Relaxed structures: Fm-3m Xe(110) on F-43m HfPdSn(110)

1 cell of Xe(110) on 1 of HfPdSn(110), with [1-10] along [1-10]; the film is strained by +2.9% and +2.9% in the plane and −1.2% along its normal. The learned potential PET-MAD placed the film on the substrate, for up to three pairs of terminations. DFT then relaxed up to 6 Å on each side of the interface, with the rest of the substrate held and the rest of the film rigid, and the same atoms of each slab alone.

The interface (Hf10Pd10Sn10Xe9), relaxed in r2SCAN+rVV10:
39
Lattice="4.4555 0 0 0 6.301 0 0 0 53.76" pbc="T T F"
Sn 2.23 6.199 6.661
Pd 0.001 1.553 6.941
Hf 2.232 3.116 6.973
Hf 0.002 0.003 9.041
Sn 0 3.163 9.092
Pd 2.227 4.73 9.117
Sn 2.228 0 11.319
Pd 0 1.575 11.319
Hf 2.228 3.151 11.319
Hf 0 0 13.547
Sn 0 3.151 13.547
Pd 2.228 4.726 13.547
Sn 2.228 0 15.774
Pd 0 1.575 15.774
Hf 2.228 3.151 15.774
Hf 0 0 18.002
Sn 0 3.151 18.002
Pd 2.228 4.726 18.002
Sn 2.228 0 20.23
Pd 0 1.575 20.23
Hf 2.228 3.151 20.23
Sn 0.003 3.153 22.463
Pd 2.23 4.732 22.463
Hf 0.002 6.294 22.451
Sn 2.232 0.032 24.663
Pd 0.006 1.556 24.665
Hf 2.233 3.173 24.741
Pd 2.228 4.75 26.822
Hf 4.454 6.284 26.811
Sn 0.01 3.043 27.071
Xe 3.886 6.155 29.975
Xe 1.689 3.039 31.773
Xe 3.905 6.242 34.09
Xe 1.676 3.107 36.194
Xe 3.903 6.258 38.334
Xe 1.676 3.107 40.472
Xe 3.866 6.25 42.66
Xe 1.647 3.098 44.837
Xe 3.914 6.264 47.038

The strained slab of Fm-3m Xe(110) alone (Xe9), relaxed in r2SCAN+rVV10:
9
Lattice="4.4555 0 0 0 6.301 0 0 0 30.72" pbc="T T F"
Xe 3.877 6.279 6.656
Xe 1.635 3.127 8.854
Xe 3.877 6.275 11.026
Xe 1.68 3.128 13.22
Xe 3.908 6.278 15.359
Xe 1.68 3.128 17.498
Xe 3.87 6.27 19.685
Xe 1.651 3.119 21.862
Xe 3.918 6.284 24.064
